Relaxed surfaces of WLa3O6Cl3 (P63/m)

Miller indices refer to the conventional cell with roughly a = 9.4 Å, c = 5.4 Å. A slab's termination, or an adsorbate's site, needn't be the most stable one. Unless it was free, the lattice is the bulk crystal's, which may come from another functional.

A (10-10) slab (6 Cl, 6 La, 12 O and 2 W atoms), relaxed in RPBE:
26
Lattice="5.5276 0 0 0 9.6229 0 0 0 23.2187" pbc="T T F"
Cl 4.146 7.345 7.544
La 1.382 8.345 8.565
O 2.841 0.551 8.945
O 5.45 0.551 8.945
Cl 4.146 3.511 8.96
Cl 1.382 5.511 9.239
La 1.382 2.398 10.109
W 4.146 0.048 10.236
O 2.888 8.13 10.52
O 5.404 8.13 10.52
La 4.146 5.879 10.725
O 2.903 0.976 11.452
O 5.388 0.976 11.452
O 0.139 3.836 11.766
O 2.624 3.836 11.766
La 1.382 8.556 12.494
O 0.124 6.304 12.699
O 2.64 6.304 12.699
W 1.382 4.764 12.982
La 4.146 2.413 13.11
Cl 4.146 8.923 13.98
Cl 1.382 1.301 14.259
O 0.078 4.261 14.273
O 2.686 4.261 14.273
La 4.146 6.089 14.654
Cl 1.382 7.09 15.675

A (10-10) slab with H added as an adsorbate (6 Cl, 1 H, 6 La, 12 O and 2 W atoms, net moment 1 μB), relaxed in RPBE with the first 15 atoms held:
27
Lattice="5.5276 0 0 0 9.6229 0 0 0 23.2187" pbc="T T F"
Cl 4.146 7.345 6.294
La 1.382 8.345 7.315
O 2.841 0.551 7.695
O 5.45 0.551 7.695
Cl 4.146 3.511 7.71
Cl 1.382 5.511 7.989
La 1.382 2.398 8.859
W 4.146 0.048 8.986
O 2.888 8.13 9.27
O 5.404 8.13 9.27
La 4.146 5.879 9.475
O 2.903 0.976 10.202
O 5.388 0.976 10.202
O 0.139 3.836 10.516
O 2.624 3.836 10.516
La 1.351 8.54 11.226
O 2.637 6.364 11.439
O 0.051 6.3 11.54
W 1.426 4.804 11.69
La 4.114 2.407 11.813
Cl 4.118 8.973 12.776
Cl 1.363 1.305 13.042
O 2.762 4.309 13.047
O 0.133 4.188 13.208
La 4.068 6.172 13.437
H 0.72 3.817 13.894
Cl 1.366 7.035 14.556
